Relaxed surfaces of KAl11O17 (P63/mmc)

Miller indices refer to the conventional cell with roughly a = 5.6 Å, c = 22.8 Å. A slab's termination, or an adsorbate's site, needn't be the most stable one. Unless it was free, the lattice is the bulk crystal's, which may come from another functional.

A (11-20) slab (88 Al, 8 K and 136 O atoms), relaxed in r2SCAN with the first 92 atoms held:
232
Lattice="9.6914 0 0 0 22.7407 0 0 0 26.9134" pbc="T T F"
Al 4.846 0 12.058
Al 8.076 0.564 12.058
O 6.367 1.123 12.058
O 1.615 1.25 12.058
Al 3.223 2.408 12.058
O 4.846 3.195 12.058
O 0.022 3.288 12.058
Al 8.076 3.984 12.058
K 1.615 5.685 12.058
O 8.076 5.685 12.058
Al 8.076 7.386 12.058
O 0.022 8.083 12.058
O 4.846 8.176 12.058
Al 3.223 8.963 12.058
O 1.615 10.121 12.058
O 6.367 10.247 12.058
Al 8.076 10.806 12.058
Al 4.846 11.37 12.058
Al 1.615 11.935 12.058
O 3.324 12.494 12.058
O 8.076 12.62 12.058
Al 6.468 13.778 12.058
O 4.846 14.565 12.058
O 9.669 14.658 12.058
Al 1.615 15.354 12.058
O 1.615 17.055 12.058
K 8.076 17.055 12.058
Al 1.615 18.757 12.058
O 4.846 19.546 12.058
O 9.669 19.453 12.058
Al 6.468 20.333 12.058
O 8.076 21.491 12.058
O 3.324 21.617 12.058
Al 1.615 22.176 12.058
O 4.085 1.123 13.375
O 2.412 3.288 13.438
O 2.412 8.083 13.438
O 4.085 10.247 13.375
O 5.606 12.494 13.375
O 7.279 14.658 13.438
O 7.279 19.453 13.438
O 5.606 21.617 13.375
O 8.931 1.123 13.538
Al 0.811 2.408 13.45
Al 5.657 2.408 13.463
O 7.258 3.288 13.476
O 7.258 8.083 13.476
Al 0.811 8.963 13.45
Al 5.657 8.963 13.463
O 8.931 10.247 13.538
O 0.761 12.494 13.538
Al 4.034 13.778 13.463
Al 8.88 13.778 13.45
O 2.434 14.658 13.476
O 2.434 19.453 13.476
Al 4.034 20.333 13.463
Al 8.88 20.333 13.45
O 0.761 21.617 13.538
Al 0 0 14.856
Al 3.23 0.564 14.856
O 1.521 1.123 14.856
O 6.461 1.25 14.856
Al 8.069 2.408 14.856
O 0 3.195 14.856
O 4.868 3.288 14.856
Al 3.23 3.984 14.856
O 3.23 5.685 14.856
K 6.461 5.685 14.856
Al 3.23 7.386 14.856
O 4.868 8.083 14.856
O 0 8.176 14.856
Al 8.069 8.963 14.856
O 6.461 10.121 14.856
O 1.521 10.247 14.856
Al 3.23 10.806 14.856
Al 0 11.37 14.856
Al 6.461 11.935 14.856
O 8.17 12.494 14.856
O 3.23 12.62 14.856
Al 1.622 13.778 14.856
O 0 14.565 14.856
O 4.824 14.658 14.856
Al 6.461 15.354 14.856
K 3.23 17.055 14.856
O 6.461 17.055 14.856
Al 6.461 18.757 14.856
O 0 19.546 14.856
O 4.824 19.453 14.856
Al 1.622 20.333 14.856
O 3.23 21.491 14.856
O 8.17 21.617 14.856
Al 6.461 22.176 14.856
O 7.019 2.94 7.628
O 7.019 8.43 7.628
O 2.672 14.311 7.628
O 2.672 19.8 7.628
O 4.025 1.303 7.847
O 4.025 10.067 7.847
O 5.666 12.674 7.847
O 5.666 21.437 7.847
K 8.803 5.685 7.993
K 0.889 17.055 7.993
Al 5.514 2.16 8.054
Al 5.514 9.211 8.054
Al 4.177 13.53 8.054
Al 4.177 20.581 8.054
Al 7.911 2.717 9.131
Al 7.911 8.654 9.131
Al 1.78 14.087 9.131
Al 1.78 20.024 9.131
Al 3.173 0.629 9.2
O 9.536 3.298 9.182
O 3.081 5.685 9.183
O 9.536 8.073 9.182
Al 3.173 10.742 9.2
Al 6.518 11.999 9.2
O 0.156 14.668 9.182
O 6.61 17.055 9.183
O 0.156 19.443 9.182
Al 6.518 22.112 9.2
O 1.421 1.007 9.279
O 6.446 1.186 9.331
O 4.912 3.335 9.296
O 4.912 8.036 9.296
O 6.446 10.184 9.331
O 1.421 10.363 9.279
O 8.271 12.377 9.279
O 3.245 12.556 9.331
O 4.779 14.705 9.296
O 4.779 19.406 9.296
O 3.245 21.555 9.331
O 8.271 21.734 9.279
Al 0 0 9.611
Al 3.441 4.099 9.581
Al 3.441 7.272 9.581
Al 0 11.37 9.611
Al 6.25 15.469 9.581
Al 6.25 18.642 9.581
Al 0.702 2.471 10.511
Al 0.702 8.9 10.511
Al 8.989 13.841 10.511
Al 8.989 20.27 10.511
O 8.919 1.198 10.631
O 2.371 3.301 10.639
O 7.202 3.328 10.645
O 7.202 8.043 10.645
O 2.371 8.07 10.639
O 8.919 10.172 10.631
O 0.772 12.568 10.631
O 2.49 14.698 10.645
O 7.321 14.671 10.639
O 2.49 19.413 10.645
O 7.321 19.44 10.639
O 0.772 21.543 10.631
Al 5.687 2.34 10.706
Al 5.687 9.03 10.706
Al 4.005 13.71 10.706
Al 4.005 20.401 10.706
O 4.066 1.157 10.752
O 4.066 10.214 10.752
O 5.625 12.527 10.752
O 5.625 21.584 10.752
O 8.912 1.157 16.162
Al 0.841 2.34 16.207
Al 0.841 9.03 16.207
O 8.912 10.214 16.162
O 0.78 12.527 16.162
Al 8.85 13.71 16.207
Al 8.85 20.401 16.207
O 0.78 21.584 16.162
O 4.073 1.198 16.282
O 2.356 3.328 16.269
O 7.217 3.301 16.274
O 2.356 8.043 16.269
O 7.217 8.07 16.274
O 4.073 10.172 16.282
O 5.618 12.568 16.282
O 2.475 14.671 16.274
O 7.336 14.698 16.269
O 2.475 19.44 16.274
O 7.336 19.413 16.269
O 5.618 21.543 16.282
Al 5.548 2.471 16.403
Al 5.548 8.9 16.403
Al 4.144 13.841 16.403
Al 4.144 20.27 16.403
Al 4.846 0 17.303
Al 8.287 4.099 17.332
Al 8.287 7.272 17.332
Al 4.846 11.37 17.303
Al 1.404 15.469 17.332
Al 1.404 18.642 17.332
O 6.266 1.007 17.634
O 1.6 1.186 17.583
O 0.066 3.335 17.617
O 0.066 8.036 17.617
O 1.6 10.184 17.583
O 6.266 10.363 17.634
O 3.425 12.377 17.634
O 8.091 12.556 17.583
O 9.625 14.705 17.617
O 9.625 19.406 17.617
O 8.091 21.555 17.583
O 3.425 21.734 17.634
Al 8.019 0.629 17.714
O 4.69 3.298 17.731
O 7.927 5.685 17.731
O 4.69 8.073 17.731
Al 8.019 10.742 17.714
Al 1.673 11.999 17.714
O 5.001 14.668 17.731
O 1.764 17.055 17.731
O 5.001 19.443 17.731
Al 1.673 22.112 17.714
Al 3.065 2.717 17.782
Al 3.065 8.654 17.782
Al 6.626 14.087 17.782
Al 6.626 20.024 17.782
Al 0.669 2.16 18.86
K 3.957 5.685 18.921
Al 0.669 9.211 18.86
Al 9.023 13.53 18.86
K 5.734 17.055 18.921
Al 9.023 20.581 18.86
O 8.871 1.303 19.066
O 8.871 10.067 19.066
O 0.82 12.674 19.066
O 0.82 21.437 19.066
O 2.174 2.94 19.285
O 2.174 8.43 19.285
O 7.518 14.311 19.285
O 7.518 19.8 19.285

A (10-13) slab (66 Al, 6 K and 102 O atoms), relaxed in r2SCAN with the first 74 atoms held:
174
Lattice="5.5953 0 0 2.7977 26.9901 0 0 0 29.5534" pbc="T T F"
O 5.595 4.233 12.01
O 2.798 1.602 12.108
O 4.178 15.091 12.117
O 7.013 15.091 12.117
O 5.595 1.669 12.176
O 5.595 25.69 12.196
Al 5.595 14.064 12.432
O 2.798 17.237 12.543
O 5.595 17.394 12.532
Al 4.19 21.626 12.469
Al 7 21.626 12.469
Al 2.798 5.706 12.84
Al 2.798 0.134 13.112
O 4.278 19.697 13.101
O 6.913 19.697 13.101
Al 2.798 15.396 13.274
Al 2.798 18.766 13.52
O 1.38 8.441 13.617
O 4.215 8.441 13.617
O 2.798 21.942 13.608
O 5.595 21.852 13.576
K 2.798 24.82 13.557
Al 5.595 7.263 13.827
O 1.317 3.004 13.933
O 4.278 3.004 13.933
Al 5.595 4.36 13.897
O 1.317 5.716 13.861
O 4.278 5.716 13.861
Al 5.595 1.458 13.967
O 1.38 0.279 14.177
O 4.215 0.279 14.177
K 5.595 10.89 14.237
O 5.595 13.768 14.186
O 2.798 13.859 14.218
Al 5.595 16.945 14.273
Al 5.595 20.315 14.519
Al 2.798 8.587 14.682
O 4.115 16.014 14.692
O 7.076 16.014 14.692
Al 2.798 3.015 14.954
Al 4.203 14.085 15.325
Al 6.988 14.085 15.325
O 2.798 18.316 15.262
O 5.595 18.473 15.25
Al 2.798 21.647 15.362
O 5.595 7.052 15.618
O 2.798 10.02 15.598
O 2.798 7.119 15.686
O 4.215 20.62 15.677
O 6.975 20.62 15.677
O 5.595 4.487 15.784
O 5.595 1.567 15.946
O 2.798 4.543 15.931
Al 1.405 5.952 15.877
Al 4.19 5.952 15.877
Al 2.798 16.55 15.938
Al 1.393 0.159 15.999
Al 4.203 0.159 15.999
O 2.798 1.623 16.093
O 1.38 12.481 16.2
O 4.215 12.481 16.2
O 2.798 25.982 16.19
O 2.798 23.08 16.278
O 5.595 26.049 16.259
Al 2.798 11.454 16.514
O 5.595 14.627 16.626
O 2.798 14.784 16.615
Al 4.203 19.016 16.551
Al 6.988 19.016 16.551
Al 5.595 3.096 16.923
O 4.115 17.087 17.184
O 7.076 17.087 17.184
Al 2.798 24.514 17.195
Al 5.595 12.786 17.357
K 2.798 1.347 7.765
O 5.596 1.434 7.904
O 5.595 4.382 7.929
O 5.595 6.846 7.86
Al 1.392 5.546 8.044
Al 4.204 5.546 8.044
O 2.798 6.732 7.975
O 2.798 4.315 8.058
Al 5.595 2.795 8.899
Al 5.595 8.203 8.955
O 1.381 11.099 9.495
O 4.213 11.099 9.496
Al 2.798 7.056 9.812
O 1.486 8.346 9.82
O 4.11 8.346 9.82
Al 2.798 4.081 9.883
O 1.477 5.629 9.923
O 4.119 5.629 9.923
Al 2.797 10.293 9.94
K 2.797 13.731 9.909
O 1.398 2.941 10.042
O 4.198 2.941 10.042
O 2.798 16.347 10.111
O 5.595 16.207 10.158
Al 2.798 22.841 10.404
Al 5.595 11.25 10.536
O 4.263 18.614 10.634
O 6.928 18.614 10.634
Al 2.798 19.412 10.555
Al 5.595 5.634 10.935
Al 4.201 16.69 11.128
Al 6.989 16.69 11.128
O 2.798 21.146 11.091
O 5.595 21.012 11.341
O 4.118 23.316 11.519
O 7.073 23.316 11.519
O 2.798 9.714 11.618
O 5.595 9.738 11.602
O 5.596 12.57 11.618
Al 5.595 24.146 11.626
O 2.798 7.12 11.719
Al 5.595 19.174 11.743
Al 1.391 8.607 11.794
Al 4.204 8.607 11.794
Al 1.403 2.753 11.856
Al 4.192 2.753 11.856
O 2.798 4.167 11.863
O 5.595 7.157 11.875
K 5.595 22.315 17.492
Al 5.595 16.118 17.595
O 1.42 5.804 17.702
O 4.175 5.804 17.702
O 2.798 19.231 17.659
O 5.595 19.391 17.738
O 1.476 3.125 17.91
O 4.119 3.125 17.91
Al 2.798 4.666 17.88
Al 5.595 25.487 17.925
Al 2.798 1.701 18.036
O 1.479 0.414 18.062
O 4.116 0.414 18.062
K 2.798 8.251 18.112
O 2.798 11.15 18.35
O 4.186 24.611 18.251
O 7.004 24.611 18.251
Al 2.798 14.391 18.368
O 5.595 10.877 18.49
Al 2.798 17.657 18.587
Al 5.595 6.015 18.731
O 4.287 13.384 18.716
O 6.904 13.384 18.716
Al 5.595 0.658 18.911
O 5.595 7.685 19.105
O 5.595 15.761 19.344
O 2.798 15.901 19.308
Al 5.595 18.707 19.32
Al 1.409 11.707 19.523
Al 4.186 11.707 19.523
Al 5.595 9.297 19.572
O 2.798 4.503 19.72
Al 1.401 3.306 19.775
Al 4.194 3.306 19.775
O 5.595 4.529 19.839
O 4.103 18.076 19.779
O 7.087 18.076 19.779
O 2.798 2.092 19.874
O 5.595 2.038 19.992
Al 5.595 14.003 20.167
O 1.374 9.681 20.522
O 4.222 9.681 20.522
O 5.595 12.221 20.55
O 2.798 11.902 20.771
Al 4.269 16.537 20.795
Al 6.922 16.537 20.795
Al 2.798 10.232 21.136
O 4.3 14.552 21.245
O 6.89 14.552 21.245
O 5.595 17.043 21.734
Al 2.798 14.796 21.882
O 2.798 16.528 21.865
